Relaxed surfaces of MnCoSb (F-43m)

Miller indices refer to the conventional cell with roughly a = 5.8 Å. A slab's termination, or an adsorbate's site, needn't be the most stable one. Unless it was free, the lattice is the bulk crystal's, which may come from another functional.

A (110) slab (5 Co, 5 Mn and 5 Sb atoms, net moment 15.5 μB), relaxed in r2SCAN:
15
Lattice="4.133 0 0 0 5.8449 0 0 0 22.5459" pbc="T T F"
Sb 0 3.014 6.977
Mn 0 0.034 7.207
Co 2.066 1.537 7.217
Mn 2.066 2.887 9.188
Co 0 4.336 9.206
Sb 2.066 5.788 9.223
Co 2.066 1.417 11.273
Sb 0 2.881 11.273
Mn 0 5.81 11.273
Co 0 4.336 13.34
Sb 2.066 5.788 13.323
Mn 2.066 2.887 13.358
Mn 0 0.034 15.339
Co 2.066 1.537 15.329
Sb 0 3.014 15.568

A (110) slab with C added as an adsorbate (1 C, 10 Co, 10 Mn and 10 Sb atoms, net moment 30.4 μB), relaxed in r2SCAN with the first 18 atoms held:
31
Lattice="4.133 5.8449 0 -4.133 5.8449 0 0 0 22.5459" pbc="T T F"
Sb 0 3.014 5.727
Sb 0 8.859 5.727
Mn 0 0.034 5.957
Mn 0 5.879 5.957
Co -2.066 7.382 5.967
Co 2.066 7.382 5.967
Mn -2.066 8.732 7.938
Mn 2.066 8.732 7.938
Co 0 4.336 7.956
Sb -2.066 5.788 7.973
Sb 2.066 5.788 7.973
Co 0 10.181 7.956
Sb 0 2.881 10.023
Mn 0 5.81 10.023
Co -2.066 7.262 10.023
Co 2.066 7.262 10.023
Sb 0 8.725 10.023
Mn 0 11.655 10.023
Sb -2.066 5.797 12.015
Co -0.01 4.345 12.094
Sb 2.066 5.758 12.096
Mn -2.066 8.739 12.076
Mn 2.066 8.738 12.09
Co 0.01 10.19 12.094
Co 2.066 7.226 14.121
Co -2.066 7.306 14.083
Sb 0.009 2.847 14.195
Sb -0.009 8.691 14.195
Mn -3.913 5.599 14.296
Mn -0.22 5.599 14.296
C -2.066 5.721 14.823

A (110) slab (10 Co, 10 Mn and 10 Sb atoms, net moment 30.8 μB), relaxed in r2SCAN with the first 18 atoms held:
30
Lattice="4.133 5.8449 0 -4.133 5.8449 0 0 0 22.5459" pbc="T T F"
Sb 0 3.014 5.727
Sb 0 8.859 5.727
Mn 0 0.034 5.957
Mn 0 5.879 5.957
Co -2.066 7.382 5.967
Co 2.066 7.382 5.967
Mn -2.066 8.732 7.938
Mn 2.066 8.732 7.938
Co 0 4.336 7.956
Sb -2.066 5.788 7.973
Sb 2.066 5.788 7.973
Co 0 10.181 7.956
Sb 0 2.881 10.023
Mn 0 5.81 10.023
Co -2.066 7.262 10.023
Co 2.066 7.262 10.023
Sb 0 8.725 10.023
Mn 0 11.655 10.023
Co -0.011 4.339 12.086
Sb -2.066 5.787 12.064
Sb 2.066 5.773 12.067
Mn -2.066 8.742 12.091
Mn 2.066 8.729 12.091
Co 0.011 10.184 12.086
Co -2.066 7.376 14.046
Mn 0.006 0.024 14.082
Mn -0.006 5.869 14.082
Co 2.066 7.346 14.065
Sb -0.001 2.998 14.307
Sb 0.001 8.843 14.307
